Relaxed structures: Pbcn Rh2S3(100) on Pm-3m BaSnO3(110)

2 cells of Rh2S3(100) on 3 of BaSnO3(110), with [010] along [1-10]; the film is strained by +0.7% and −2.6% in the plane and +0.9% along its normal. The learned potential PET-MAD placed the film on the substrate, for up to three pairs of terminations. DFT then relaxed up to 6 Å on each side of the interface, with the rest of the substrate held and the rest of the film rigid, and the same atoms of each slab alone.

The interface (21 Ba, 63 O, 48 Rh, 72 S and 21 Sn atoms), relaxed in r2SCAN+rVV10:
225
Lattice="0 5.8312 0 -12.3698 0 0 0 0 60.48" pbc="T T F"
O -10.307 4.471 7.639
O -6.184 4.471 7.639
O -2.061 4.471 7.639
Ba -8.245 5.684 8.647
Ba -4.122 5.684 8.647
Ba 0.001 5.684 8.647
O -8.245 2.621 8.791
O -4.122 2.621 8.791
O 0.001 2.621 8.791
Sn -10.307 2.974 8.888
Sn -6.183 2.974 8.888
Sn -2.06 2.974 8.888
O -10.308 1.304 10.086
O -6.185 1.304 10.086
O -2.061 1.304 10.086
O -10.312 4.23 10.459
O -6.188 4.23 10.459
O -2.065 4.23 10.459
O -8.247 0.017 11.718
O -4.124 0.017 11.718
O -0.001 0.017 11.718
Sn -10.309 5.826 11.722
Sn -6.185 5.826 11.722
Sn -2.062 5.826 11.722
Ba -8.249 2.889 11.769
Ba -4.126 2.889 11.769
Ba -0.003 2.889 11.769
O -10.308 1.458 13.191
O -6.185 1.458 13.191
O -2.062 1.458 13.191
O -10.308 4.373 13.191
O -6.185 4.373 13.191
O -2.062 4.373 13.191
Ba -8.246 0 14.649
Ba -4.123 0 14.649
Ba 0 0 14.649
Sn -10.308 2.916 14.649
O -8.246 2.916 14.649
Sn -6.185 2.916 14.649
O -4.123 2.916 14.649
Sn -2.062 2.916 14.649
O 0 2.916 14.649
O -10.308 1.458 16.107
O -6.185 1.458 16.107
O -2.062 1.458 16.107
O -10.308 4.373 16.107
O -6.185 4.373 16.107
O -2.062 4.373 16.107
Sn -10.308 0 17.564
O -8.246 0 17.564
Sn -6.185 0 17.564
O -4.123 0 17.564
Sn -2.062 0 17.564
O 0 0 17.564
Ba -8.246 2.916 17.564
Ba -4.123 2.916 17.564
Ba 0 2.916 17.564
O -10.308 1.458 19.022
O -6.185 1.458 19.022
O -2.062 1.458 19.022
O -10.308 4.373 19.022
O -6.185 4.373 19.022
O -2.062 4.373 19.022
Ba -8.246 0 20.48
Ba -4.123 0 20.48
Ba 0 0 20.48
Sn -10.308 2.916 20.48
O -8.246 2.916 20.48
Sn -6.185 2.916 20.48
O -4.123 2.916 20.48
Sn -2.062 2.916 20.48
O 0 2.916 20.48
O -10.308 1.458 21.938
O -6.185 1.458 21.938
O -2.062 1.458 21.938
O -10.308 4.373 21.938
O -6.185 4.373 21.938
O -2.062 4.373 21.938
O -4.123 0.052 23.3
Ba -12.361 2.912 23.379
Ba -8.251 2.912 23.402
Ba -4.135 2.897 23.352
Sn -10.311 5.827 23.405
O -8.218 5.83 23.375
Sn -6.151 5.83 23.384
Sn -2.091 5.829 23.4
O -0.029 5.821 23.414
O -2.263 4.293 24.746
O -6.049 4.3 24.771
O -10.304 1.444 24.856
O -10.277 4.378 24.903
O -6.064 1.43 24.959
O -2.186 1.397 25.01
O -0.034 2.924 25.997
Ba -8.193 0.013 26.089
O -8.227 2.829 26.107
Ba -12.341 0.001 26.195
Sn -2.025 3.006 26.338
Ba -4.169 5.748 26.273
Sn -10.313 2.896 26.422
Sn -6.231 2.98 26.399
O -4.105 2.784 26.855
O -1.827 4.651 27.416
O -6.424 4.66 27.454
O -10.226 5.306 27.701
S -6.414 1.532 28.747
S -0.432 1.536 28.848
S -9.561 0.242 28.891
S -3.462 0.283 29.089
Rh -10.536 2.277 29.111
Rh -7.33 5.257 29.27
Rh -4.324 2.367 29.358
Rh -1.365 5.249 29.369
S -8.734 3.465 30.023
S -11.849 4.084 30.026
S -5.622 4.141 30.224
S -2.574 3.493 30.266
Rh -10.069 5.238 30.998
Rh -6.969 2.347 31.063
Rh -0.757 2.326 31.082
Rh -3.878 5.292 31.219
S -7.848 0.222 31.426
S -10.904 1.536 31.435
S -1.597 0.237 31.524
S -4.751 1.573 31.499
S -7.83 3.128 33.096
S -1.615 3.136 33.146
S -10.917 4.431 33.107
S -4.742 4.433 33.19
Rh -10.043 2.326 33.511
Rh -3.85 2.349 33.528
Rh -6.961 5.224 33.514
Rh -0.754 5.237 33.534
S -8.71 0.572 34.432
S -2.525 0.572 34.432
S -11.78 1.157 34.439
S -5.595 1.157 34.439
Rh -7.347 2.325 35.348
Rh -1.162 2.325 35.348
Rh -10.441 5.222 35.353
Rh -4.256 5.222 35.353
S -9.577 3.119 35.73
S -3.392 3.119 35.73
S -6.499 4.442 35.731
S -0.314 4.442 35.731
S -9.578 0.206 37.417
S -3.393 0.206 37.417
S -6.499 1.528 37.414
S -0.314 1.528 37.414
Rh -10.447 2.309 37.795
Rh -4.262 2.309 37.795
Rh -7.349 5.242 37.797
Rh -1.164 5.242 37.797
S -8.711 3.49 38.715
S -2.526 3.49 38.715
S -11.784 4.075 38.711
S -5.599 4.075 38.711
Rh -6.963 2.324 39.629
Rh -0.778 2.324 39.629
Rh -10.048 5.258 39.632
Rh -3.863 5.258 39.632
S -7.811 0.205 40.011
S -1.626 0.205 40.011
S -10.915 1.529 40.011
S -4.73 1.529 40.011
S -7.809 3.121 41.697
S -1.624 3.121 41.697
S -10.913 4.443 41.695
S -4.729 4.443 41.695
Rh -10.047 2.341 42.075
Rh -3.862 2.341 42.075
Rh -6.961 5.24 42.08
Rh -0.776 5.24 42.08
S -8.71 0.572 42.992
S -2.525 0.572 42.992
S -11.78 1.157 42.999
S -5.595 1.157 42.999
Rh -7.347 2.325 43.908
Rh -1.162 2.325 43.908
Rh -10.441 5.222 43.913
Rh -4.256 5.222 43.913
S -9.577 3.119 44.29
S -3.392 3.119 44.29
S -6.499 4.442 44.29
S -0.314 4.442 44.29
S -9.578 0.206 45.977
S -3.393 0.206 45.977
S -6.499 1.528 45.974
S -0.314 1.528 45.974
Rh -10.447 2.309 46.355
Rh -4.262 2.309 46.355
Rh -7.349 5.242 46.357
Rh -1.164 5.242 46.357
S -8.711 3.49 47.275
S -2.526 3.49 47.275
S -11.784 4.075 47.27
S -5.599 4.075 47.27
Rh -6.959 2.312 48.191
Rh -0.775 2.312 48.191
Rh -10.043 5.256 48.193
Rh -3.858 5.256 48.193
S -7.817 0.208 48.571
S -1.632 0.208 48.571
S -10.914 1.525 48.571
S -4.729 1.525 48.571
S -7.838 3.155 50.193
S -1.654 3.155 50.193
S -10.93 4.413 50.192
S -4.745 4.413 50.192
Rh -10.051 2.334 50.608
Rh -3.866 2.334 50.608
Rh -6.959 5.233 50.611
Rh -0.774 5.233 50.611
S -8.746 0.526 51.577
S -2.561 0.526 51.577
S -11.836 1.209 51.581
S -5.651 1.209 51.581
Rh -7.452 2.417 52.32
Rh -1.267 2.417 52.32
Rh -10.54 5.147 52.318
Rh -4.355 5.147 52.318
S -9.605 3.129 52.844
S -3.42 3.129 52.844
S -6.508 4.432 52.845
S -0.324 4.432 52.845

The strained slab of Pbcn Rh2S3(100) alone (48 Rh and 72 S atoms), relaxed in r2SCAN+rVV10:
120
Lattice="0 5.8312 0 -12.3698 0 0 0 0 38.4" pbc="T T F"
S -9.626 0.203 7.209
S -3.441 0.203 7.209
S -6.532 1.528 7.208
S -0.347 1.528 7.208
Rh -10.576 2.234 7.739
Rh -4.391 2.234 7.739
Rh -7.484 5.329 7.74
Rh -1.299 5.329 7.74
S -8.751 3.441 8.485
S -2.566 3.441 8.485
S -11.843 4.122 8.485
S -5.658 4.122 8.485
Rh -6.965 2.314 9.458
Rh -0.78 2.314 9.458
Rh -10.058 5.249 9.459
Rh -3.873 5.249 9.459
S -7.846 0.23 9.845
S -1.661 0.23 9.845
S -10.938 1.502 9.844
S -4.753 1.502 9.844
S -7.823 3.132 11.485
S -1.638 3.132 11.485
S -10.919 4.43 11.486
S -4.734 4.43 11.486
Rh -10.041 2.34 11.864
Rh -3.856 2.34 11.864
Rh -6.952 5.224 11.864
Rh -0.767 5.224 11.864
S -8.716 0.572 12.779
S -2.531 0.572 12.779
S -11.787 1.157 12.786
S -5.602 1.157 12.786
Rh -7.354 2.324 13.695
Rh -1.169 2.324 13.695
Rh -10.447 5.221 13.7
Rh -4.263 5.221 13.7
S -9.583 3.119 14.077
S -3.398 3.119 14.077
S -6.505 4.442 14.078
S -0.32 4.442 14.078
S -9.584 0.206 15.764
S -3.399 0.206 15.764
S -6.505 1.527 15.761
S -0.321 1.527 15.761
Rh -10.453 2.308 16.142
Rh -4.268 2.308 16.142
Rh -7.355 5.242 16.144
Rh -1.17 5.242 16.144
S -8.717 3.489 17.062
S -2.533 3.489 17.062
S -11.79 4.075 17.058
S -5.605 4.075 17.058
Rh -6.969 2.323 17.976
Rh -0.784 2.323 17.976
Rh -10.054 5.258 17.979
Rh -3.869 5.258 17.979
S -7.818 0.204 18.358
S -1.633 0.204 18.358
S -10.921 1.528 18.358
S -4.736 1.528 18.358
S -7.816 3.12 20.044
S -1.631 3.12 20.044
S -10.92 4.442 20.042
S -4.735 4.442 20.042
Rh -10.054 2.341 20.422
Rh -3.869 2.341 20.422
Rh -6.967 5.239 20.427
Rh -0.782 5.239 20.427
S -8.716 0.572 21.339
S -2.531 0.572 21.339
S -11.787 1.157 21.346
S -5.602 1.157 21.346
Rh -7.354 2.324 22.255
Rh -1.169 2.324 22.255
Rh -10.447 5.221 22.26
Rh -4.263 5.221 22.26
S -9.583 3.119 22.637
S -3.398 3.119 22.637
S -6.505 4.442 22.637
S -0.32 4.442 22.637
S -9.584 0.206 24.324
S -3.399 0.206 24.324
S -6.505 1.527 24.321
S -0.321 1.527 24.321
Rh -10.453 2.308 24.702
Rh -4.268 2.308 24.702
Rh -7.355 5.242 24.704
Rh -1.17 5.242 24.704
S -8.717 3.489 25.622
S -2.533 3.489 25.622
S -11.79 4.075 25.617
S -5.605 4.075 25.617
Rh -6.966 2.311 26.538
Rh -0.781 2.311 26.538
Rh -10.05 5.256 26.54
Rh -3.865 5.256 26.54
S -7.823 0.208 26.918
S -1.638 0.208 26.918
S -10.92 1.525 26.918
S -4.735 1.525 26.918
S -7.845 3.155 28.54
S -1.66 3.155 28.54
S -10.936 4.413 28.539
S -4.751 4.413 28.539
Rh -10.057 2.334 28.955
Rh -3.872 2.334 28.955
Rh -6.965 5.233 28.958
Rh -0.78 5.233 28.958
S -8.753 0.525 29.924
S -2.568 0.525 29.924
S -11.842 1.209 29.928
S -5.658 1.209 29.928
Rh -7.458 2.417 30.667
Rh -1.274 2.417 30.667
Rh -10.546 5.147 30.665
Rh -4.361 5.147 30.665
S -9.611 3.129 31.191
S -3.426 3.129 31.191
S -6.515 4.432 31.192
S -0.33 4.432 31.192
